Relaxed surfaces of NaGa3Ag2Mg2S8 (P-4)

Miller indices refer to the conventional cell with roughly a = 5.8 Å, c = 10.6 Å. A slab's termination, or an adsorbate's site, needn't be the most stable one. Unless it was free, the lattice is the bulk crystal's, which may come from another functional.

A (110) slab (6 Ag, 9 Ga, 6 Mg, 3 Na and 24 S atoms), relaxed in r2SCAN with the first 16 atoms held:
48
Lattice="8.2414 0 0 0 10.4347 0 0 0 25.5073" pbc="T T F"
S 4.28 1.317 11.531
Ag 2.06 2.63 11.726
Ga 6.181 2.577 11.726
S 0.19 6.538 11.696
Ag 6.181 7.805 11.726
Ga 2.06 7.857 11.726
S 3.931 6.538 11.757
S 8.082 1.317 11.922
S 6.15 3.896 13.597
S 1.865 9.118 13.628
Ga 0 0 13.787
Na 4.121 0 13.787
Mg 0 5.217 13.787
Mg 4.121 5.217 13.787
S 6.377 9.118 13.946
S 2.091 3.896 13.977
S 0.295 1.514 7.013
S 4.217 6.381 7.556
S 7.97 6.596 7.582
S 4.034 1.204 7.707
Ag 6.402 2.318 7.933
Ga 2.064 2.261 7.962
Ag 2.02 7.466 8.092
Ga 6.027 7.456 8.125
Na 8.23 0.183 9.392
S 2.033 3.898 9.493
S 6.014 9.182 9.545
Mg 8.238 5.261 9.596
Ga 4.12 0.018 9.655
Mg 4.107 5.181 9.681
S 6.217 3.922 9.891
S 2.204 9.232 9.896
S 0.149 1.267 15.69
Ga 2.033 2.532 15.835
S 4.294 6.594 15.778
Ag 6.286 2.817 15.948
S 8.133 6.59 15.861
Ga 6.229 7.859 15.861
S 4.012 1.376 16.04
Ag 2.055 8.132 16.031
Mg 4.231 4.786 17.428
Ga 3.899 9.992 17.376
Mg 8.104 4.85 17.51
S 2.011 3.786 17.746
S 5.941 9.122 17.726
Na 8.151 0.313 18.22
S 6.182 3.78 18.282
S 2.158 9.169 18.31

A (102) slab (6 Ag, 9 Ga, 6 Mg, 3 Na and 24 S atoms), relaxed in r2SCAN with the first 16 atoms held:
48
Lattice="5.8275 0 0 0 15.6436 0 0 0 24.8724" pbc="T T F"
S 4.345 9.111 11.297
Ag 0 3.035 11.439
Ga 0 10.85 11.432
S 4.12 4.977 11.463
Na 0 6.96 11.455
S 4.527 12.732 11.518
Mg 0 14.782 11.455
S 4.258 0.989 11.572
S 1.301 10.728 13.311
S 1.569 14.694 13.307
Ga 2.914 0.899 13.422
S 1.708 2.845 13.372
Ga 2.914 4.789 13.399
Ag 2.914 8.714 13.415
Mg 2.914 12.611 13.399
S 1.483 6.566 13.575
S 4.471 13.27 7.188
Na 0.186 11.033 7.279
S 3.954 9.329 7.447
S 4.382 1.306 7.644
S 4.258 5.288 7.677
Ga 5.392 14.999 8.011
Mg 5.501 3.366 8.107
Ag 5.485 7.514 8.119
Ag 3.126 12.885 9.259
Ga 2.98 9.181 9.392
S 1.327 14.979 9.422
Mg 2.825 1.283 9.523
S 1.604 3.388 9.476
Ga 2.94 5.313 9.459
S 1.715 7.222 9.519
S 1.469 10.933 9.684
S 4.346 4.702 15.201
S 4.175 0.561 15.34
Mg 5.795 10.44 15.307
Ga 0.021 6.411 15.362
S 4.584 8.373 15.37
S 4.305 12.398 15.438
Ag 0.207 14.384 15.425
Na 0.127 2.624 15.671
Mg 2.525 8.216 16.57
Ga 2.57 12.293 16.789
Ga 2.597 0.472 16.907
Ag 2.523 4.301 16.942
S 1.532 10.413 17.24
S 1.165 6.407 17.298
S 1.651 14.146 17.584
S 1.715 2.157 17.862

A (101) slab (6 Ag, 9 Ga, 6 Mg, 3 Na and 24 S atoms), relaxed in r2SCAN with the first 20 atoms held:
48
Lattice="5.8275 0 0 0 11.9517 0 0 0 29.3135" pbc="T T F"
Ag 0 2.552 11.707
Ag 2.914 8.565 11.728
S 4.258 0.66 12.498
S 1.483 6.586 12.578
Ga 2.914 4.848 12.989
Mg 0 10.824 12.989
S 1.708 3.001 13.597
S 4.527 8.905 13.715
Ga 0 7.098 14.246
Ga 2.914 1.177 14.277
S 4.345 5.409 14.684
S 1.569 11.343 14.769
Na 0 3.427 15.533
Mg 2.914 9.403 15.533
S 1.301 7.594 16.063
S 4.12 1.555 16.186
Ag 2.914 5.723 16.816
Ag 0 11.662 16.795
S 4.258 9.77 17.586
S 1.483 3.744 17.666
S 1.528 9.429 7.536
S 4.675 3.752 7.61
Mg 5.692 1.815 8.349
S 1.93 5.834 8.256
Ga 2.715 7.86 8.513
S 4.55 11.687 8.597
Ga 3.124 4.058 9.106
Ga 0.069 9.98 9.15
S 1.742 2.262 9.759
S 4.532 8.191 9.767
Na 0.119 5.926 10.101
Mg 2.963 0.233 10.375
S 1.345 10.446 11.04
S 4.15 4.419 11.197
Ga 2.86 1.9 18.006
Mg 5.794 7.977 17.993
S 1.621 0.165 18.812
S 4.556 5.999 18.815
Ga 5.802 4.144 19.347
Ga 3.014 10.362 19.401
S 4.487 2.303 19.704
S 1.623 8.457 19.756
Mg 2.46 6.22 19.979
Ag 2.808 3.353 20.966
Ag 5.614 9.295 20.969
Na 0.116 0.447 21.083
S 0.994 4.795 21.305
S 3.821 10.718 21.458

A (103) slab (8 Ag, 12 Ga, 8 Mg, 4 Na and 32 S atoms), relaxed in r2SCAN with the first 27 atoms held:
64
Lattice="5.8275 0 0 0 20.3599 0 0 0 27.8922" pbc="T T F"
Ag 0 11.85 11.522
Ag 2.914 1.692 11.559
S 1.301 3.688 11.842
S 4.12 13.752 11.917
Mg 2.914 5.52 12.287
Na 0 15.7 12.287
S 4.345 17.841 12.542
S 1.569 7.582 12.595
Ga 0 19.523 13.007
Ga 2.914 9.375 13.061
S 1.708 11.294 13.383
S 4.527 0.993 13.45
Mg 0 3.018 13.78
Ga 2.914 13.198 13.78
S 4.258 4.812 14.248
S 1.483 14.908 14.293
Ag 0 6.846 14.509
Ag 2.914 17.048 14.545
S 1.301 19.044 14.828
S 4.12 8.748 14.903
Mg 2.914 0.516 15.274
Na 0 10.696 15.274
S 4.345 12.837 15.529
S 1.569 2.578 15.582
Ga 2.914 4.371 16.047
Ga 0 14.519 15.994
S 1.708 6.29 16.37
S 2.338 0.251 7.839
S 1.563 4.09 8.25
S 3.431 19.016 8.645
S 1.266 8.61 8.707
Ga 2.738 2.288 8.803
Na 5.823 20.037 8.938
Ag 2.58 6.604 9.001
S 1.453 12.584 9.453
S 4.725 2.114 9.725
Mg 2.468 10.366 9.733
Ga 0.055 4.081 9.993
S 1.75 16.274 10.186
S 4.535 5.862 10.363
Ga 2.49 14.205 10.47
Mg 0.05 7.95 10.652
Ga 2.829 18.241 10.849
S 4.293 9.784 11.261
S 1.376 19.941 11.256
S 4.537 16.358 16.374
Ga 2.936 8.109 16.772
Mg 5.792 18.434 16.835
Ag 5.404 2.073 17.101
S 4.198 20.218 17.22
S 1.581 9.929 17.343
Ag 3.018 12.072 17.674
S 1.33 14.03 17.791
S 3.906 3.868 17.957
Mg 2.905 15.995 18.297
Na 0.148 5.436 18.417
S 4.416 7.795 18.473
Ga 5.51 9.705 18.493
S 1.629 18.063 18.568
Ga 2.337 0.187 18.872
Mg 5.418 13.604 19.412
S 4.588 11.358 19.571
Ag 5.75 16.825 19.672
S 4.054 15.289 20.297
